Relaxed surfaces of AcSrTiGaO6 (P4/nmm)

Miller indices refer to the conventional cell with roughly a = 5.5 Å, c = 7.8 Å. A slab's termination, or an adsorbate's site, needn't be the most stable one. Unless it was free, the lattice is the bulk crystal's, which may come from another functional.

A (001) slab (4 Ac, 4 Ga, 24 O, 4 Sr and 4 Ti atoms), relaxed in r2SCAN with the first 20 atoms held:
40
Lattice="5.5505 0 0 0 5.5505 0 0 0 29.6655" pbc="T T F"
O 1.388 1.388 11.848
Ac 4.163 1.388 11.843
Ac 1.388 4.163 11.843
O 4.163 4.163 11.838
O 0.009 0.009 13.777
O 2.766 0.009 13.777
O 0.009 2.766 13.777
O 2.766 2.766 13.777
Ga 4.163 4.163 13.838
Ti 1.388 1.388 13.894
O 1.388 1.388 15.771
Sr 4.163 1.388 15.779
Sr 1.388 4.163 15.779
O 4.163 4.163 15.786
Ga 1.388 1.388 17.72
Ti 4.163 4.163 17.663
O 2.784 2.784 17.781
O 5.541 2.784 17.781
O 2.784 5.541 17.781
O 5.541 5.541 17.781
O 1.388 1.388 7.826
O 4.163 4.163 7.877
Sr 4.163 1.388 8.072
Sr 1.388 4.163 8.072
Ga 1.388 1.388 9.746
Ti 4.163 4.163 9.739
O 2.787 2.787 9.886
O 5.539 2.787 9.886
O 2.787 5.539 9.886
O 5.539 5.539 9.886
O 4.163 4.163 19.688
O 1.388 1.388 19.75
Ac 4.163 1.388 19.772
Ac 1.388 4.163 19.772
O 0.012 0.012 21.617
O 2.763 0.012 21.617
Ti 1.388 1.388 21.617
O 0.012 2.763 21.617
O 2.763 2.763 21.617
Ga 4.163 4.163 21.608

A (102) slab (8 Ac, 8 Ga, 48 O, 8 Sr and 8 Ti atoms), relaxed in r2SCAN with the first 26 atoms held:
80
Lattice="5.5505 0 0 0 13.6084 0 0 0 28.6876" pbc="T T F"
Ti 1.388 9.135 12.004
O 0.009 7.942 12.705
O 2.766 7.942 12.705
O 2.784 1.163 12.772
O 5.541 1.163 12.772
O 1.388 3.424 13.545
Ac 4.163 3.421 13.541
O 1.388 10.221 13.535
Sr 4.163 10.225 13.541
Ti 4.163 13.579 13.473
Ga 4.163 6.839 13.563
O 0.009 5.664 14.321
O 2.766 5.664 14.321
O 2.784 12.523 14.367
O 5.541 12.523 14.367
Ac 1.388 1.157 15.146
O 4.163 1.154 15.142
Sr 1.388 7.961 15.146
Ga 1.388 11.348 15.125
Ti 1.388 4.607 15.214
O 4.163 7.966 15.152
O 0.009 3.415 15.916
O 2.766 3.415 15.916
O 2.784 10.244 15.982
O 5.541 10.244 15.982
Ti 4.163 9.051 16.684
O 1.371 1.056 7.631
O 1.44 7.971 7.612
Sr 1.405 3.207 8.728
Ac 1.306 10.042 8.704
Ga 1.392 6.697 8.818
O 4.121 3.143 8.881
O 4.318 9.867 8.882
Ti 1.382 13.545 8.944
O 2.74 12.361 9.339
O 0.029 5.618 9.448
O 5.493 12.498 9.388
O 2.789 5.682 9.49
Ti 4.166 4.396 10.12
Ga 4.158 11.29 10.18
O 1.433 1.138 10.34
O 1.339 7.948 10.329
Sr 4.172 1.101 10.44
Ac 4.152 7.916 10.408
O 2.764 10.164 11.101
O 0.001 3.431 11.163
O 2.766 3.468 11.185
O 0.061 10.245 11.16
Ga 1.393 2.277 11.934
Ac 1.384 5.625 11.948
O 4.183 5.692 11.936
O 4.133 12.515 11.897
Sr 1.39 12.4 11.992
Sr 4.165 5.787 16.695
Ac 4.159 12.562 16.74
Ga 4.169 2.301 16.754
O 1.358 5.672 16.791
O 1.408 12.494 16.752
O 2.777 1.147 17.524
O 5.541 1.11 17.502
O 2.837 7.941 17.528
O 5.539 8.023 17.587
Sr 1.396 3.477 18.248
O 4.208 3.44 18.347
Ac 1.377 10.271 18.28
O 4.115 10.239 18.359
Ga 1.382 6.896 18.508
Ti 1.39 0.182 18.568
O 0.013 12.504 19.197
O 2.804 12.568 19.239
O 2.718 5.688 19.3
O 5.516 5.825 19.349
Ti 4.157 4.641 19.744
O 1.346 1.435 19.807
O 1.543 8.32 19.805
Ga 4.167 11.49 19.87
Sr 4.18 1.371 19.96
Ac 4.081 8.145 19.983
O 4.146 3.522 21.057
O 4.215 10.216 21.076

A (211) slab (10 Ac, 10 Ga, 60 O, 10 Sr and 10 Ti atoms), relaxed in r2SCAN with the first 38 atoms held:
100
Lattice="9.6315 0 0 -3.2342 10.6355 0 0 0 28.8333" pbc="T T F"
O 9.617 0.022 12.635
O -0.795 2.651 12.643
Sr 4.016 2.654 12.641
O 3.185 5.331 12.619
O -2.411 7.968 12.643
Ac 2.399 7.971 12.641
O 1.624 10.615 12.64
O -1.575 5.306 12.655
Ti -0.877 7.045 13.208
Ti 0.877 1.645 13.258
O 2.411 0.722 13.823
Ac 7.232 0.719 13.825
O 1.575 3.384 13.811
O 6.447 3.359 13.847
O 0.795 6.039 13.823
Sr 5.615 6.037 13.825
O 0.014 8.668 13.831
O 4.774 8.711 13.826
Ga 2.43 5.056 14.425
Ga 0.769 10.4 14.409
O 4.858 1.437 15.023
O -0.014 1.461 14.987
Ac -0.8 4.102 15.008
O 4.022 4.098 15.011
O -1.575 6.745 15.007
O 3.185 6.789 15.002
Sr -2.417 9.42 15.008
O 2.403 9.417 15.01
Ti 5.556 3.175 15.575
Ti 4.075 8.411 15.625
Sr 2.417 2.167 16.192
O 7.228 2.17 16.191
O 1.575 4.841 16.193
O 6.447 4.798 16.199
Ac 0.8 7.485 16.192
O 5.609 7.489 16.19
O 0.014 10.125 16.214
O 4.774 10.15 16.178
O 6.089 9.107 7.683
Ti -2.145 9.279 8.726
O -0.792 7.931 8.85
O 1.618 0.315 9.188
O 6.69 0.651 9.173
O 5.004 5.962 9.233
Ac 4.199 8.407 9.168
O 0.882 3.004 9.32
Sr 5.653 3.211 9.327
Ga 2.4 2.092 9.777
Ga 0.765 7.67 9.798
O 2.233 6.545 10.033
O 4.09 1.308 10.108
Ac 8.862 1.423 10.218
O 6.491 8.942 10.249
O 1.693 9.209 10.18
O 3.323 3.842 10.276
O 7.933 3.857 10.259
Sr 7.207 6.374 10.427
Ti 5.647 0.34 10.658
Ti 4.084 5.486 10.782
Ac 0.871 4.528 11.324
O -0.026 7.198 11.431
O 4.051 9.913 11.377
O 6.391 1.923 11.507
O 5.588 4.653 11.527
O 4.644 7.325 11.46
O 1.7 1.87 11.551
Sr -0.735 10.018 11.614
Ga 7.21 3.642 12.049
Ga 5.623 8.938 12.085
Ga 7.207 6.518 16.748
Ga 8.854 1.179 16.785
Sr 3.933 5.438 17.219
O 0.844 0.168 17.307
O 0.042 2.897 17.326
O 4.733 2.951 17.283
O -1.445 8.132 17.373
O 3.225 8.258 17.402
Ac 5.562 0.292 17.509
O -0.852 5.543 17.456
Ti -0.885 9.971 18.051
Ti 0.786 4.481 18.176
Sr 5.623 9.082 18.406
O 3.109 0.979 18.557
O 8.131 0.963 18.574
Ac 7.202 3.397 18.616
O 6.339 6.514 18.584
O 2.343 3.513 18.725
O 1.506 6.247 18.653
O 0.966 8.911 18.8
Ga 2.433 7.786 19.035
Ga 4.032 2.728 19.056
Sr 0.78 1.61 19.506
O 5.551 1.816 19.513
O 4.815 4.506 19.645
O -1.805 9.494 19.6
O -0.257 4.17 19.661
Ac -1 7.05 19.665
O 3.991 7.525 19.984
Ti 5.344 6.177 20.107
O 6.741 6.349 21.15

A (100) slab (4 Ac, 4 Ga, 24 O, 4 Sr and 4 Ti atoms), relaxed in r2SCAN with the first 16 atoms held:
40
Lattice="5.5505 0 0 0 7.8713 0 0 0 26.9189" pbc="T T F"
Ac 1.388 0 12.072
Ga 4.163 1.995 12.072
Sr 1.388 3.936 12.072
O 4.163 3.943 12.072
Ti 4.163 5.82 12.072
O 4.163 7.866 12.072
O 0.009 1.933 13.468
O 2.766 1.933 13.468
O 2.784 5.938 13.45
O 5.541 5.938 13.45
O 1.388 0.005 14.847
Ac 4.163 0 14.847
Ti 1.388 2.051 14.847
O 1.388 3.928 14.847
Sr 4.163 3.936 14.847
Ga 1.388 5.877 14.847
O 3.03 5.946 8.214
O 5.218 1.963 8.261
Ac 4.083 7.821 9.242
O 1.345 0.041 9.3
Ti 1.088 2.031 9.339
O 1.379 3.909 9.28
Sr 4.069 3.965 9.269
Ga 1.563 5.856 9.335
O 2.911 1.913 10.487
O 5.44 5.928 10.475
O 0.157 1.98 10.888
O 2.662 5.933 10.888
O 2.889 1.938 16.031
O 5.393 5.891 16.03
O 0.11 1.944 16.444
O 2.64 5.959 16.432
Ga 3.987 2.015 17.584
Sr 1.481 3.906 17.649
O 4.172 3.963 17.639
Ti 4.462 5.841 17.58
O 4.205 7.83 17.619
Ac 1.468 0.05 17.677
O 2.52 1.925 18.705
O 0.333 5.908 18.658

A (111) slab (6 Ac, 6 Ga, 36 O, 6 Sr and 6 Ti atoms), relaxed in r2SCAN with the first 24 atoms held:
60
Lattice="7.8495 0 0 3.9248 8.7955 0 0 0 26.3418" pbc="T T F"
O 3.925 2.661 11.412
O 7.85 2.671 11.417
Sr 5.887 7.064 11.415
Sr 9.812 7.064 11.415
O 3.925 0.066 12.297
O 7.85 0.054 12.319
O 5.9 4.396 12.277
O 9.799 4.396 12.277
Ga 3.925 4.451 12.305
Ti 7.85 4.501 12.33
Ac 1.962 1.79 13.171
Ac 5.887 1.79 13.171
O 3.925 6.195 13.174
O 7.85 6.181 13.168
O 3.925 3.515 14.045
O 7.85 3.526 14.022
Ti 3.925 7.875 14.012
Ga 7.85 7.925 14.037
O 5.874 7.98 14.064
O 9.825 7.98 14.064
O 3.925 0.919 14.929
O 7.85 0.91 14.925
Sr 5.887 5.312 14.927
Sr 9.812 5.312 14.927
O 3.08 6.76 7.443
Sr 6.076 0.126 8.047
O 8.437 4.759 8.069
O 5.898 6.044 8.713
Ti 4.093 6.422 8.794
O 4.112 1.938 8.853
O 7.653 1.85 8.854
Ga 7.749 6.176 8.875
Ac 1.859 3.321 9.437
O 8.193 7.877 9.444
Ac 5.954 3.468 9.687
O 3.826 7.886 9.811
O 3.642 5.126 10.092
Ti 3.939 0.881 10.407
O 2.016 0.864 10.531
Ga 7.872 0.884 10.514
O 5.862 0.923 10.649
O 7.805 5.372 10.626
O 1.988 2.657 15.693
O 3.97 7.004 15.716
O 5.833 2.717 15.811
Ga 7.827 2.696 15.828
Ti 3.91 2.7 15.935
O 8.133 7.25 16.25
O 7.948 4.49 16.53
Ac 1.896 0.113 16.655
Ac 5.991 0.26 16.905
O 3.581 4.499 16.898
O 3.737 1.643 17.489
O 8.046 1.73 17.488
Ti 7.682 5.954 17.548
Ga 4.026 6.2 17.467
O 5.877 6.332 17.629
Sr 1.773 3.454 18.295
O 11.186 7.617 18.273
O 8.695 5.616 18.899

A (112) slab (8 Ac, 8 Ga, 48 O, 8 Sr and 8 Ti atoms), relaxed in r2SCAN with the first 32 atoms held:
80
Lattice="7.8495 0 0 0 11.1163 0 0 0 26.9089" pbc="T T F"
Ti 3.925 2.736 12.006
Ga 0 2.776 12.046
O 1.975 8.328 12.041
O 5.874 8.328 12.041
Sr 1.962 0.015 12.065
Sr 5.887 0.015 12.065
O 1.975 2.819 12.089
O 5.874 2.819 12.089
Ac 1.962 5.574 12.065
Ac 5.887 5.574 12.065
Ga 0 8.372 12.084
Ti 3.925 8.412 12.124
O 0 6.934 13.439
O 3.925 6.952 13.421
O 3.925 9.741 13.449
O 0 1.424 13.488
O 3.925 1.442 13.47
O 0 4.192 13.458
O 3.925 4.184 13.451
O 0 9.751 13.46
Ga 3.925 0.004 14.825
Ac 1.962 2.802 14.844
Ac 5.887 2.802 14.844
O 1.95 5.557 14.82
O 5.9 5.557 14.82
Sr 1.962 8.36 14.844
Sr 5.887 8.36 14.844
Ti 0 11.081 14.785
O 1.95 0.047 14.868
O 5.9 0.047 14.868
Ti 0 5.64 14.903
Ga 3.925 5.6 14.863
O 0 6.835 8.008
O 0 3.772 8.149
O 0 9.689 8.1
O 3.925 7.188 8.182
Ti 0 5.314 9.016
O 2.086 0.124 9.087
O 5.764 0.124 9.087
Ac 1.851 8.102 9.058
Ac 5.999 8.102 9.058
O 2.004 5.448 9.342
O 5.846 5.448 9.342
Ga 3.925 5.694 9.349
Ti 0 10.965 9.306
Sr 1.854 2.82 9.449
Sr 5.995 2.82 9.449
Ga 3.925 11.093 9.5
O 0 1.489 10.489
O 3.925 4.031 10.534
O 3.925 9.553 10.497
O 3.925 1.344 10.732
O 0 7.056 10.656
O 0 9.89 10.741
O 0 4.274 10.806
O 3.925 6.824 10.875
O 0 1.552 16.034
O 3.925 4.102 16.103
O 0 7.032 16.177
O 3.925 9.602 16.168
O 3.925 1.32 16.252
O 0 4.345 16.375
O 3.925 6.886 16.42
O 0 9.94 16.412
Ga 0 8.399 17.409
Sr 2.071 5.556 17.46
Sr 5.779 5.556 17.46
Ga 0 2.682 17.56
O 1.921 2.927 17.566
O 5.929 2.927 17.566
Ti 3.925 8.527 17.603
O 1.839 8.252 17.822
O 6.011 8.252 17.822
Ac 2.074 0.273 17.851
Ac 5.776 0.273 17.851
Ti 3.925 3.061 17.893
O 0 1.188 18.727
O 3.925 4.604 18.76
O 3.925 9.803 18.809
O 3.925 1.541 18.901

A (210) slab (10 Ac, 10 Ga, 60 O, 10 Sr and 10 Ti atoms), relaxed in r2SCAN with the first 36 atoms held:
100
Lattice="7.8713 0 0 0 12.4112 0 0 0 28.2192" pbc="T T F"
Ga 1.995 0.621 12.248
O 3.943 0.621 12.248
Ti 5.82 0.621 12.248
O 7.866 0.621 12.248
Ac 0 6.826 12.248
Sr 3.936 6.826 12.248
O 1.933 2.494 12.873
O 5.938 2.47 12.864
O 1.933 8.692 12.856
O 5.938 8.684 12.881
O 0.005 4.344 13.489
Ti 2.051 4.344 13.489
O 3.928 4.344 13.489
Ga 5.877 4.344 13.489
Ac 0 10.55 13.489
Sr 3.936 10.55 13.489
O 5.938 0.004 14.098
O 1.933 6.194 14.106
O 5.938 6.218 14.114
O 1.933 12.407 14.122
Ac 0 1.862 14.73
Sr 3.936 1.862 14.73
Ga 1.995 8.067 14.73
O 3.943 8.067 14.73
Ti 5.82 8.067 14.73
O 7.866 8.067 14.73
O 1.933 3.727 15.339
O 5.938 9.917 15.347
O 5.938 3.719 15.363
O 1.933 9.941 15.355
Ac 0 5.585 15.971
Sr 3.936 5.585 15.971
O 0.005 11.791 15.971
Ti 2.051 11.791 15.971
O 3.928 11.791 15.971
Ga 5.877 11.791 15.971
O 1.056 0.942 7.84
O 5.915 6.532 8.024
O 6.102 0.219 8.077
O 3.883 1.764 8.614
Ga 5.718 1.879 8.614
Ti 2.107 2.02 8.705
Ac 7.72 8.04 8.737
Sr 4.071 8.01 8.806
O 6.095 3.638 9.022
O 1.721 3.776 9.125
O 5.983 9.774 9.089
O 1.888 9.968 9.118
Ti 5.844 5.489 9.498
Ac 7.857 11.849 9.512
Sr 4.205 11.691 9.557
O 3.924 5.528 9.701
O 0.001 5.743 9.806
Ga 1.988 5.5 9.853
O 1.998 7.418 10.094
O 1.804 1.277 10.371
O 6.018 1.361 10.465
O 5.9 7.396 10.491
Ti 2.034 9.439 10.93
O 0.038 9.21 11.005
O 3.915 9.32 10.98
Ga 5.881 9.308 11.008
Sr 4.015 3.178 11.089
Ac 7.8 3.178 11.075
O 5.932 4.88 11.575
O 1.931 11.165 11.619
O 5.937 11.193 11.561
O 1.949 4.982 11.665
O 5.94 1.246 16.6
O 5.922 7.429 16.555
O 1.939 7.531 16.644
O 1.934 1.218 16.658
Ac 0.071 9.233 17.144
Sr 3.857 9.234 17.13
Ga 1.99 3.104 17.211
O 3.956 3.091 17.239
O 7.833 3.201 17.214
Ti 5.837 2.972 17.29
O 1.972 5.015 17.729
O 1.854 11.05 17.754
O 6.067 11.134 17.848
O 5.873 4.993 18.125
O 7.87 6.668 18.413
Ga 5.883 6.911 18.366
O 3.947 6.883 18.519
Ac 0.014 0.562 18.707
Sr 3.667 0.72 18.662
Ti 2.027 6.922 18.721
O 5.983 2.443 19.101
O 1.888 2.638 19.13
O 6.15 8.636 19.094
O 1.776 8.773 19.198
Sr 3.801 4.402 19.414
Ac 0.151 4.372 19.482
Ti 5.765 10.391 19.514
Ga 2.154 10.532 19.606
O 3.988 10.647 19.606
O 1.769 12.192 20.142
O 1.956 5.879 20.195
O 6.816 11.469 20.379
